Relaxed surfaces of P2Be3 (Ia-3)

Miller indices refer to the conventional cell with roughly a = 10.2 Å. A slab's termination, or an adsorbate's site, needn't be the most stable one. Unless it was free, the lattice is the bulk crystal's, which may come from another functional.

A (111) slab (96 Be and 64 P atoms), relaxed in r2SCAN:
160
Lattice="14.4161 0 0 7.208 12.4847 0 0 0 24.0479" pbc="T T F"
Be 5.416 3.118 7.215
Be 9.008 3.131 7.215
Be 7.2 6.236 7.215
Be 10.827 6.225 7.25
Be 18.027 6.264 7.25
Be 14.394 12.48 7.25
P 7.208 4.162 7.315
P 5.439 1.08 7.429
Be 16.202 3.18 7.445
P 10.761 4.17 7.429
Be 14.536 6.223 7.399
P 5.424 7.234 7.429
Be 9.069 9.349 7.445
Be 12.537 9.269 7.399
Be 16.175 9.477 7.399
Be 17.978 12.441 7.445
P 14.36 4.136 7.522
P 12.661 7.174 7.482
P 16.289 7.378 7.482
P 14.298 10.417 7.482
P 18.071 10.368 7.522
P 10.818 10.466 7.522
P 12.559 1 7.61
P 1.794 1.108 7.61
P 8.981 1.077 7.583
P 3.651 4.168 7.583
P 8.993 7.239 7.583
P 7.27 10.377 7.61
Be 14.343 2.039 8.263
Be 19.895 11.402 8.263
Be 9.011 11.528 8.263
Be 3.642 1.831 8.416
Be 7.127 2.056 8.448
Be 11.009 2.239 8.416
Be 9.072 5.144 8.448
Be 12.599 5.066 8.388
Be 5.425 5.284 8.448
Be 6.973 8.415 8.416
Be 18.146 8.378 8.388
Be 12.504 11.525 8.388
Be 14.48 4.137 9.746
Be 12.633 7.306 9.707
Be 16.189 7.288 9.707
Be 10.759 10.361 9.746
Be 14.427 10.376 9.707
Be 18.01 10.472 9.746
Be 12.616 0.984 9.834
Be 1.752 1.067 9.834
Be 7.256 10.434 9.834
Be 9.075 0.952 9.856
Be 3.495 4.149 9.856
Be 9.054 7.383 9.856
P 14.362 2.106 10.521
P 12.647 5.201 10.54
P 14.416 8.323 10.544
P 18.005 8.352 10.54
P 12.597 11.417 10.54
P 19.827 11.385 10.521
P 9.059 11.479 10.521
P 3.611 2.095 10.559
P 7.276 2.069 10.586
P 10.796 2.08 10.559
P 5.362 5.149 10.586
P 8.986 5.266 10.586
P 16.207 5.279 10.558
P 7.217 8.31 10.559
P 10.884 8.294 10.558
P 16.157 11.396 10.558
Be 5.432 3.077 11.219
Be 9.035 3.166 11.219
Be 7.157 6.242 11.219
Be 3.638 0.001 11.321
Be 12.596 3.151 11.321
Be 10.851 6.197 11.287
Be 14.357 6.279 11.349
Be 18.04 6.299 11.287
Be 5.389 9.333 11.321
Be 16.216 9.294 11.349
Be 12.676 9.396 11.349
Be 14.357 12.474 11.287
Be 14.475 2.044 12.698
Be 16.236 5.172 12.727
Be 10.778 8.323 12.727
Be 8.948 11.412 12.698
Be 16.235 11.474 12.727
Be 19.825 11.514 12.698
Be 10.792 2.025 12.761
Be 3.565 2.126 12.761
Be 7.259 2.081 12.829
Be 5.381 5.157 12.829
Be 8.984 5.246 12.829
Be 7.267 8.334 12.761
P 0 0 13.504
P 3.532 0.029 13.49
P 7.199 0.013 13.489
P 12.625 3.044 13.49
P 5.43 3.057 13.462
P 16.186 3.122 13.508
P 9.054 3.174 13.462
P 3.62 6.243 13.489
P 10.805 6.228 13.489
P 14.47 6.217 13.527
P 7.14 6.254 13.462
P 12.565 9.329 13.527
P 5.467 9.411 13.49
P 9.027 9.391 13.508
P 16.213 9.423 13.527
P 18.036 12.456 13.508
Be 5.362 0.94 14.192
Be 10.921 4.174 14.192
Be 12.664 7.256 14.214
Be 16.216 7.339 14.214
Be 5.341 7.371 14.192
Be 14.368 10.374 14.214
Be 1.783 1.017 14.341
Be 12.643 1.036 14.341
Be 14.352 4.186 14.302
Be 18.031 10.336 14.302
Be 7.198 10.432 14.341
Be 10.865 10.447 14.302
Be 8.991 3.039 15.6
Be 5.344 3.179 15.6
Be 17.823 6.084 15.632
Be 7.289 6.267 15.6
Be 10.774 6.492 15.632
Be 14.651 12.393 15.632
Be 16.233 3.257 15.66
Be 9.12 9.282 15.66
Be 17.895 12.43 15.66
Be 14.489 6.284 15.784
Be 12.614 9.279 15.784
Be 16.146 9.406 15.784
P 12.622 7.215 16.438
P 16.273 7.323 16.438
P 14.354 10.431 16.438
P 5.423 1.084 16.465
P 10.765 4.155 16.465
P 14.472 4.188 16.526
P 5.435 7.246 16.465
P 10.806 10.342 16.526
P 17.969 10.44 16.526
P 12.543 0.945 16.566
P 1.755 1.149 16.566
P 8.992 1.089 16.618
Be 14.296 2.1 16.649
P 3.655 4.153 16.618
Be 12.631 5.144 16.603
P 8.977 7.243 16.618
Be 18.062 8.367 16.603
P 7.326 10.39 16.566
Be 19.865 11.33 16.649
Be 9.087 11.539 16.649
Be 12.555 11.459 16.603
P 7.208 4.162 16.732
Be 3.589 2.098 16.798
Be 7.216 2.087 16.833
Be 10.805 2.059 16.798
Be 5.408 5.192 16.833
Be 9 5.206 16.833
Be 7.23 8.328 16.798
